Relaxed structures: Immm Rb2PtS2(001) on Cmce BaSiN2(010)

3 cells of Rb2PtS2(001) on 2 of BaSiN2(010), with [010] along [001]; the film is strained by +4.3% and +2.5% in the plane and −1.6% along its normal. The learned potential PET-MAD placed the film on the substrate, for up to three pairs of terminations. DFT then relaxed up to 6 Å on each side of the interface, with the rest of the substrate held and the rest of the film rigid, and the same atoms of each slab alone.

The interface (32 Ba, 64 N, 15 Pt, 30 Rb, 30 S and 32 Si atoms), relaxed in r2SCAN+rVV10:
203
Lattice="0 7.5741 0 -11.1989 0 0 0 0 60.48" pbc="T T F"
Ba -8.394 0.371 7.68
Ba -2.795 0.371 7.68
Ba -11.195 3.434 7.673
Ba -5.595 3.434 7.673
N -5.6 0.67 8.388
N 0 0.67 8.388
N -8.398 3.132 8.389
N -2.798 3.132 8.389
N -9.798 5.685 8.476
N -6.998 5.688 8.472
N -4.199 5.685 8.476
N -1.398 5.688 8.472
Si -8.396 4.818 8.954
Si -2.797 4.818 8.954
Si -11.197 6.558 8.954
Si -5.598 6.558 8.954
Si -11.196 1.087 10.114
Si -5.597 1.087 10.114
Si -8.396 2.716 10.116
Si -2.796 2.716 10.116
N -9.796 1.901 10.678
N -6.998 1.9 10.679
N -4.196 1.901 10.678
N -1.398 1.9 10.679
N -8.396 4.391 10.687
N -2.797 4.391 10.687
N -11.197 6.987 10.684
N -5.598 6.987 10.684
Ba -11.198 4.317 11.41
Ba -5.598 4.317 11.41
Ba -8.395 7.06 11.407
Ba -2.796 7.06 11.407
Ba -5.599 0.492 13.356
Ba 0 0.492 13.356
Ba -8.399 3.295 13.356
Ba -2.8 3.295 13.356
N -8.399 0.611 14.072
N -2.8 0.611 14.072
N -5.599 3.176 14.072
N 0 3.176 14.072
N -9.799 5.681 14.122
N -6.999 5.681 14.122
N -4.2 5.681 14.122
N -1.4 5.681 14.122
Si -5.599 4.85 14.666
Si 0 4.85 14.666
Si -8.399 6.511 14.666
Si -2.8 6.511 14.666
Si -8.399 1.063 15.787
Si -2.8 1.063 15.787
Si -5.599 2.724 15.787
Si 0 2.724 15.787
N -9.799 1.893 16.332
N -6.999 1.893 16.332
N -4.2 1.893 16.332
N -1.4 1.893 16.332
N -5.599 4.398 16.382
N 0 4.398 16.382
N -8.399 6.963 16.382
N -2.8 6.963 16.382
Ba -8.399 4.279 17.097
Ba -2.8 4.279 17.097
Ba -5.599 7.082 17.097
Ba 0 7.082 17.097
Ba -8.399 0.492 19.042
Ba -2.8 0.492 19.042
Ba -5.599 3.295 19.042
Ba 0 3.295 19.042
N -5.599 0.611 19.757
N 0 0.611 19.757
N -8.399 3.176 19.757
N -2.8 3.176 19.757
N -9.799 5.681 19.807
N -6.999 5.681 19.807
N -4.2 5.681 19.807
N -1.4 5.681 19.807
Si -8.399 4.85 20.352
Si -2.8 4.85 20.352
Si -5.599 6.511 20.352
Si 0 6.511 20.352
Si -5.599 1.063 21.473
Si 0 1.063 21.473
Si -8.399 2.724 21.473
Si -2.8 2.724 21.473
N -9.799 1.893 22.017
N -6.999 1.893 22.017
N -4.2 1.893 22.017
N -1.4 1.893 22.017
N -8.399 4.398 22.067
N -2.8 4.398 22.067
N -5.599 6.963 22.067
N 0 6.963 22.067
Ba -5.599 4.279 22.783
Ba 0 4.279 22.783
Ba -8.399 7.082 22.783
Ba -2.8 7.082 22.783
Ba -5.601 0.52 24.733
Ba -0.002 0.481 24.739
Ba -8.399 3.281 24.74
Ba -2.803 3.279 24.741
N -5.605 3.192 25.419
N -7 5.705 25.447
N -4.203 5.7 25.444
N -8.443 0.605 25.454
N -2.764 0.603 25.451
N -0.001 3.151 25.486
N -9.801 5.652 25.499
N -1.402 5.652 25.497
Si -5.603 4.863 25.988
Si -8.407 6.504 26.026
Si -2.798 6.502 26.022
Si -0.003 4.83 26.054
Si -8.419 1.04 27.18
Si -2.79 1.038 27.178
Si -0.004 2.723 27.209
Si -5.605 2.758 27.16
N -7.009 1.905 27.648
N -4.202 1.9 27.643
N -5.602 4.443 27.705
N -8.387 6.93 27.749
N -2.82 6.928 27.745
N -9.804 1.877 27.769
N -1.407 1.879 27.761
N -0.004 4.407 27.781
Ba -5.606 7.019 28.41
Ba -8.375 4.329 28.513
Ba -2.833 4.331 28.507
Ba -0.007 7.001 28.544
Rb -0.036 2.278 30.334
Rb -7.67 1.53 30.376
Rb -3.628 1.563 30.389
S -9.302 4.062 31.935
S -5.649 4.097 31.87
S -1.986 4.059 31.932
Pt -0.047 5.505 31.919
Pt -7.507 5.612 31.875
Pt -3.784 5.607 31.871
S -9.454 7.055 31.905
S -5.643 7.115 31.855
S -1.842 7.054 31.901
Rb -7.499 1.804 33.785
Rb -3.795 1.804 33.789
Rb -0.048 1.771 33.771
Rb -9.378 5.58 34.909
Rb -5.647 5.587 34.88
Rb -1.916 5.58 34.907
S -7.514 0.273 36.734
S -3.781 0.273 36.734
S -0.048 0.273 36.734
Pt -9.38 1.793 36.734
Pt -5.648 1.793 36.734
Pt -1.915 1.793 36.734
S -7.514 3.314 36.734
S -3.781 3.314 36.734
S -0.048 3.314 36.734
Rb -9.382 5.581 38.555
Rb -5.649 5.581 38.555
Rb -1.915 5.581 38.555
Rb -7.515 1.795 39.732
Rb -3.782 1.795 39.732
Rb -0.049 1.795 39.732
S -9.38 4.061 41.553
S -5.647 4.061 41.553
S -1.914 4.061 41.553
Pt -7.514 5.58 41.553
Pt -3.781 5.58 41.553
Pt -0.048 5.58 41.553
S -9.38 7.101 41.553
S -5.647 7.101 41.553
S -1.914 7.101 41.553
Rb -7.515 1.794 43.374
Rb -3.782 1.794 43.374
Rb -0.049 1.794 43.374
Rb -9.381 5.582 44.551
Rb -5.648 5.582 44.551
Rb -1.915 5.582 44.551
S -7.514 0.273 46.372
S -3.781 0.273 46.372
S -0.048 0.273 46.372
Pt -9.38 1.793 46.372
Pt -5.648 1.793 46.372
Pt -1.915 1.793 46.372
S -7.514 3.314 46.372
S -3.781 3.314 46.372
S -0.048 3.314 46.372
Rb -9.38 5.58 48.233
Rb -5.647 5.58 48.233
Rb -1.914 5.58 48.233
Rb -7.521 1.795 49.309
Rb -3.788 1.795 49.309
Rb -0.055 1.795 49.309
S -9.383 4.063 51.262
S -5.65 4.063 51.262
S -1.917 4.063 51.262
Pt -7.519 5.58 51.252
Pt -3.786 5.58 51.252
Pt -0.053 5.58 51.252
S -9.385 7.099 51.258
S -5.652 7.099 51.258
S -1.919 7.099 51.258
Rb -7.512 1.794 52.798
Rb -3.779 1.794 52.798
Rb -0.046 1.794 52.798

The strained slab of Immm Rb2PtS2(001) alone (15 Pt, 30 Rb and 30 S atoms), relaxed in r2SCAN+rVV10:
75
Lattice="0 7.5741 0 -11.1989 0 0 0 0 35.84" pbc="T T F"
Rb -7.512 1.789 6.684
Rb -3.782 1.784 6.683
Rb -0.047 1.793 6.679
S -9.385 4.057 8.21
S -5.653 4.056 8.212
S -1.919 4.057 8.21
Pt -7.52 5.575 8.221
Pt -3.787 5.574 8.221
Pt -0.053 5.575 8.221
S -9.385 7.093 8.213
S -5.652 7.093 8.215
S -1.919 7.092 8.213
Rb -7.526 1.777 10.159
Rb -3.782 1.794 10.158
Rb -0.051 1.779 10.156
Rb -9.379 5.569 11.233
Rb -5.646 5.571 11.235
Rb -1.917 5.573 11.233
S -7.515 0.263 13.097
S -3.782 0.263 13.097
S -0.049 0.263 13.097
Pt -9.382 1.782 13.096
Pt -5.649 1.782 13.096
Pt -1.916 1.782 13.096
S -7.515 3.304 13.096
S -3.783 3.304 13.096
S -0.05 3.304 13.096
Rb -9.383 5.57 14.917
Rb -5.65 5.57 14.917
Rb -1.917 5.57 14.917
Rb -7.517 1.784 16.094
Rb -3.784 1.784 16.094
Rb -0.051 1.784 16.094
S -9.382 4.05 17.916
S -5.649 4.05 17.916
S -1.916 4.05 17.916
Pt -7.516 5.569 17.915
Pt -3.783 5.569 17.915
Pt -0.05 5.569 17.915
S -9.382 7.09 17.915
S -5.649 7.09 17.915
S -1.916 7.09 17.915
Rb -7.517 1.783 19.736
Rb -3.784 1.783 19.736
Rb -0.051 1.783 19.736
Rb -9.383 5.572 20.913
Rb -5.65 5.572 20.913
Rb -1.917 5.572 20.913
S -7.515 0.263 22.734
S -3.782 0.263 22.734
S -0.049 0.263 22.734
Pt -9.382 1.782 22.734
Pt -5.649 1.782 22.734
Pt -1.916 1.782 22.734
S -7.515 3.304 22.734
S -3.783 3.304 22.734
S -0.05 3.304 22.734
Rb -9.382 5.569 24.595
Rb -5.649 5.569 24.595
Rb -1.916 5.569 24.595
Rb -7.522 1.785 25.672
Rb -3.789 1.785 25.672
Rb -0.056 1.785 25.672
S -9.385 4.053 27.624
S -5.652 4.053 27.624
S -1.919 4.053 27.624
Pt -7.521 5.57 27.614
Pt -3.788 5.57 27.614
Pt -0.055 5.57 27.614
S -9.387 7.089 27.62
S -5.654 7.089 27.62
S -1.921 7.089 27.62
Rb -7.514 1.783 29.161
Rb -3.78 1.783 29.161
Rb -0.048 1.783 29.161
